Relaxed surfaces of CoZr4Pb4Pd4 (P-43m)

Miller indices refer to the conventional cell with roughly a = 6.5 Å. A slab's termination, or an adsorbate's site, needn't be the most stable one. Unless it was free, the lattice is the bulk crystal's, which may come from another functional.

A (100) slab (4 Co, 16 Pb, 16 Pd and 16 Zr atoms), relaxed in r2SCAN with the first 20 atoms held:
52
Lattice="9.1688 0 0 0 9.1688 0 0 0 27.9666" pbc="T T F"
Pb 2.32 0 12.382
Pb 6.849 0 12.382
Zr 0 2.291 12.361
Zr 4.584 2.294 12.361
Pb 2.264 4.584 12.382
Pb 6.904 4.584 12.382
Zr 0 6.878 12.361
Zr 4.584 6.875 12.361
Pd 0 0 13.983
Pd 4.584 0 13.983
Pd 0 4.584 13.983
Pd 4.584 4.584 13.983
Zr 2.291 0 15.605
Zr 6.878 0 15.605
Pb 0 2.32 15.585
Pb 4.584 2.264 15.585
Zr 2.294 4.584 15.605
Zr 6.875 4.584 15.605
Pb 0 6.849 15.585
Pb 4.584 6.904 15.585
Pd 0 0 7.903
Pd 4.584 4.584 7.903
Pb 4.584 2.093 8.95
Pb 0 2.491 8.95
Pb 0 6.678 8.95
Pb 4.584 7.075 8.95
Zr 2.333 0 9.214
Zr 6.835 0 9.214
Zr 2.251 4.584 9.214
Zr 6.918 4.584 9.214
Co 0 0 10.666
Co 4.584 4.584 10.666
Pd 2.292 2.292 10.771
Pd 6.877 2.292 10.771
Pd 2.292 6.877 10.771
Pd 6.877 6.877 10.771
Co 0 0 17.178
Pd 2.292 2.292 17.217
Pd 6.877 2.292 17.217
Co 4.584 4.584 17.178
Pd 2.292 6.877 17.217
Pd 6.877 6.877 17.217
Zr 0 2.278 18.747
Zr 4.584 2.306 18.747
Zr 0 6.891 18.747
Zr 4.584 6.862 18.747
Pb 2.11 0 19.07
Pb 7.059 0 19.07
Pb 2.475 4.584 19.07
Pb 6.694 4.584 19.07
Pd 4.584 0 20.157
Pd 0 4.584 20.157

A (100) slab (4 Co, 16 Pb, 16 Pd and 16 Zr atoms), relaxed in r2SCAN with the first 26 atoms held:
52
Lattice="9.1688 0 0 0 9.1688 0 0 0 26.3654" pbc="T T F"
Co 0 0 10.742
Pd 2.292 2.292 10.742
Pd 6.877 2.292 10.742
Co 4.584 4.584 10.742
Pd 2.292 6.877 10.742
Pd 6.877 6.877 10.742
Pb 2.32 0 12.382
Pb 6.849 0 12.382
Zr 0 2.291 12.361
Zr 4.584 2.294 12.361
Pb 2.264 4.584 12.382
Pb 6.904 4.584 12.382
Zr 0 6.878 12.361
Zr 4.584 6.875 12.361
Pd 0 0 13.983
Pd 4.584 0 13.983
Pd 0 4.584 13.983
Pd 4.584 4.584 13.983
Zr 2.291 0 15.605
Zr 6.878 0 15.605
Pb 0 2.32 15.585
Pb 4.584 2.264 15.585
Zr 2.294 4.584 15.605
Zr 6.875 4.584 15.605
Pb 0 6.849 15.585
Pb 4.584 6.904 15.585
Pd 4.584 0 7.61
Pd 0 4.584 7.61
Pd 0 0 7.682
Pd 4.584 4.584 7.682
Pb 0 2.326 9.02
Pb 4.584 2.258 9.02
Pb 0 6.843 9.02
Pb 4.584 6.911 9.02
Zr 2.282 0 9.161
Zr 6.887 0 9.161
Zr 2.302 4.584 9.161
Zr 6.866 4.584 9.161
Pd 2.292 2.292 17.205
Pd 6.877 2.292 17.205
Pd 2.292 6.877 17.205
Pd 6.877 6.877 17.205
Co 0 0 17.255
Co 4.584 4.584 17.255
Zr 0 2.187 18.744
Zr 4.584 2.397 18.744
Zr 4.584 6.771 18.744
Zr 0 6.982 18.744
Pb 2.356 0 19.033
Pb 6.813 0 19.033
Pb 2.229 4.584 19.033
Pb 6.94 4.584 19.033

A (110) slab (6 Co, 24 Pb, 24 Pd and 24 Zr atoms), relaxed in r2SCAN with the first 26 atoms held:
78
Lattice="9.1688 0 0 0 12.9666 0 0 0 26.4887" pbc="T T F"
Pd 2.292 0 12.112
Pd 6.877 0 12.112
Pb 0 1.64 12.084
Pb 4.584 1.64 12.14
Zr 0 4.864 12.114
Zr 4.584 4.864 12.11
Pd 2.292 6.483 12.112
Pd 6.877 6.483 12.112
Pb 0 8.124 12.084
Pb 4.584 8.124 12.14
Zr 0 11.347 12.114
Zr 4.584 11.347 12.11
Co 0 0 14.404
Zr 2.291 1.62 14.404
Zr 6.878 1.62 14.404
Pd 0 3.242 14.404
Pd 4.584 3.242 14.404
Pb 2.32 4.843 14.404
Pb 6.849 4.843 14.404
Co 0 6.483 14.404
Zr 2.291 8.103 14.404
Zr 6.878 8.103 14.404
Pd 0 9.725 14.404
Pd 4.584 9.725 14.404
Pb 2.32 11.326 14.404
Pb 6.849 11.326 14.404
Pb 4.584 1.687 7.255
Pb 0 1.75 7.275
Pb 0 8.234 7.275
Pb 4.584 8.17 7.255
Zr 0 4.908 7.693
Zr 4.584 4.912 7.684
Pd 2.279 6.427 7.707
Pd 6.889 6.427 7.707
Zr 0 11.391 7.693
Zr 4.584 11.395 7.684
Pd 2.279 12.91 7.707
Pd 6.889 12.91 7.707
Co 4.584 0.14 9.723
Co 4.584 6.623 9.723
Zr 2.238 1.591 9.777
Zr 6.931 1.591 9.777
Pd 0 3.244 9.798
Pd 4.584 3.171 9.808
Zr 2.238 8.074 9.777
Zr 6.931 8.074 9.777
Pd 0 9.727 9.798
Pd 4.584 9.654 9.808
Pb 2.299 4.781 9.888
Pb 6.87 4.781 9.888
Pb 2.299 11.264 9.888
Pb 6.87 11.264 9.888
Pb 4.584 1.57 16.588
Pb 4.584 8.053 16.588
Pb 0 1.631 16.72
Zr 4.584 4.801 16.728
Pd 2.284 6.465 16.696
Pd 6.885 6.465 16.696
Pb 0 8.115 16.72
Zr 4.584 11.285 16.728
Pd 2.284 12.949 16.696
Pd 6.885 12.949 16.696
Zr 0 4.856 16.77
Zr 0 11.339 16.77
Co 4.584 0.035 18.896
Zr 2.303 1.651 18.862
Zr 6.865 1.651 18.862
Pd 4.584 3.14 18.851
Pd 0 3.273 18.936
Co 4.584 6.518 18.896
Zr 2.303 8.134 18.862
Zr 6.865 8.134 18.862
Pd 4.584 9.623 18.851
Pd 0 9.757 18.936
Pb 2.31 4.989 19.278
Pb 6.858 4.989 19.278
Pb 2.31 11.472 19.278
Pb 6.858 11.472 19.278

A (111) slab (4 Co, 16 Pb, 16 Pd and 16 Zr atoms, net moment 0.6 μB), relaxed in r2SCAN with the first 21 atoms held:
52
Lattice="9.1688 0 0 -4.5844 7.9404 0 0 0 29.0375" pbc="T T F"
Pd 2.292 1.323 12.18
Pd 6.877 1.323 12.18
Pd 0 5.294 12.18
Pd 4.584 5.294 12.18
Pb 4.584 2.647 13.149
Pb 0 2.679 13.104
Pb -2.264 6.601 13.104
Pb 2.264 6.601 13.104
Co 0 0 14.051
Zr 2.291 1.322 14.986
Zr 6.878 1.322 14.986
Zr 0 5.294 14.989
Zr 4.584 5.296 14.986
Pd 0 2.647 15.923
Pd 4.584 2.647 15.923
Pd -2.292 6.617 15.923
Pd 2.292 6.617 15.923
Pb 4.584 0.032 16.847
Pb 2.32 3.954 16.847
Pb 6.849 3.954 16.847
Pb 0 0 16.892
Zr 4.584 2.647 7.707
Zr 0 2.662 7.708
Zr -2.279 6.61 7.708
Zr 2.279 6.61 7.708
Pd 0 0 8.252
Pd -2.28 3.977 8.328
Pd 2.28 3.977 8.328
Pd 0 7.926 8.328
Pb 2.258 1.304 9.367
Pb 6.911 1.304 9.367
Pb 0 5.294 9.399
Pb 4.584 5.333 9.367
Co 4.584 2.647 10.358
Zr 0 0 11.221
Zr -2.286 3.974 11.221
Zr 2.286 3.974 11.221
Zr 0 7.933 11.221
Co 0 5.294 17.925
Zr 4.584 2.647 18.664
Zr 0 2.626 18.794
Zr -2.311 6.628 18.794
Zr 2.311 6.628 18.794
Pd -2.285 3.974 19.617
Pd 2.285 3.974 19.617
Pd 0 7.932 19.617
Pd 0 0 19.705
Pb 2.311 1.334 20.562
Pb 6.857 1.334 20.562
Pb 4.584 5.272 20.562
Pb 0 5.294 20.706
Co 4.584 2.647 21.013
